Relaxed surfaces of TbNi3Cu2 (P6/mmm)

Miller indices refer to the conventional cell with roughly a = 4.9 Å, c = 3.9 Å. A slab's termination, or an adsorbate's site, needn't be the most stable one. Unless it was free, the lattice is the bulk crystal's, which may come from another functional.

A (11-20) slab (16 Cu, 24 Ni and 8 Tb atoms), relaxed in r2SCAN:
48
Lattice="7.84 0 0 0 8.5011 0 0 0 25.1962" pbc="T T F"
Ni 1.96 2.323 7.917
Ni 1.96 6.178 7.917
Cu 3.959 1.341 8.84
Cu 7.801 1.341 8.84
Cu 3.959 7.16 8.84
Cu 7.801 7.16 8.84
Ni 1.96 0 8.942
Tb 0.145 4.251 8.998
Tb 3.775 4.251 8.998
Ni 5.88 0 9.176
Ni 5.88 2.141 10.12
Ni 5.88 6.36 10.12
Ni 1.96 2.108 10.179
Ni 1.96 6.393 10.179
Tb 0.013 0 11.347
Tb 3.907 0 11.347
Ni 5.88 4.251 11.308
Cu 3.923 2.834 11.387
Cu 7.837 2.834 11.387
Ni 1.96 4.251 11.358
Cu 3.923 5.667 11.387
Cu 7.837 5.667 11.387
Ni 1.96 2.123 12.617
Ni 5.88 2.127 12.579
Ni 1.96 6.378 12.617
Ni 5.88 6.374 12.579
Ni 5.88 0 13.838
Cu 0.003 1.416 13.809
Cu 3.917 1.416 13.809
Tb 3.933 4.251 13.849
Tb 7.827 4.251 13.849
Cu 0.003 7.085 13.809
Cu 3.917 7.085 13.809
Ni 1.96 0 13.888
Ni 5.88 2.142 15.018
Ni 5.88 6.359 15.018
Ni 1.96 2.109 15.077
Ni 1.96 6.392 15.077
Ni 1.96 4.251 16.02
Tb 4.065 0 16.198
Tb 7.695 0 16.198
Ni 5.88 4.251 16.254
Cu 0.039 2.91 16.356
Cu 3.881 2.91 16.356
Cu 0.039 5.591 16.356
Cu 3.881 5.591 16.356
Ni 5.88 1.928 17.279
Ni 5.88 6.573 17.279

A (11-20) slab with F added as an adsorbate (16 Cu, 1 F, 24 Ni and 8 Tb atoms), relaxed in r2SCAN with the first 26 atoms held:
49
Lattice="7.84 0 0 0 8.5011 0 0 0 25.1962" pbc="T T F"
Ni 1.96 2.323 6.667
Ni 1.96 6.178 6.667
Cu 3.959 1.341 7.59
Cu 7.801 1.341 7.59
Cu 3.959 7.16 7.59
Cu 7.801 7.16 7.59
Ni 1.96 0 7.692
Tb 0.145 4.251 7.748
Tb 3.775 4.251 7.748
Ni 5.88 0 7.926
Ni 1.96 2.108 8.929
Ni 5.88 2.141 8.87
Ni 1.96 6.393 8.929
Ni 5.88 6.36 8.87
Tb 0.013 0 10.097
Tb 3.907 0 10.097
Cu 3.923 2.834 10.137
Cu 7.837 2.834 10.137
Ni 1.96 4.251 10.108
Ni 5.88 4.251 10.058
Cu 3.923 5.667 10.137
Cu 7.837 5.667 10.137
Ni 5.88 2.127 11.329
Ni 5.88 6.374 11.329
Ni 1.96 2.123 11.367
Ni 1.96 6.378 11.367
Ni 1.96 0 12.631
Ni 5.88 0 12.573
Cu 3.923 1.389 12.599
Cu 7.837 1.389 12.599
Tb 3.943 4.25 12.576
Tb 7.817 4.25 12.576
Cu 3.923 7.112 12.599
Cu 7.837 7.112 12.599
Ni 5.88 2.141 13.752
Ni 1.96 2.163 13.764
Ni 1.96 6.338 13.764
Ni 5.88 6.36 13.752
Ni 1.96 4.251 14.769
Ni 5.88 4.251 15.002
Tb 0.074 0.001 15.125
Tb 3.846 0.001 15.125
Cu 0.025 2.921 15.059
Cu 3.895 2.921 15.059
Cu 0.024 5.58 15.058
Cu 3.896 5.58 15.058
Ni 5.88 1.919 15.997
Ni 5.88 6.583 15.997
F 1.96 0.001 16.256
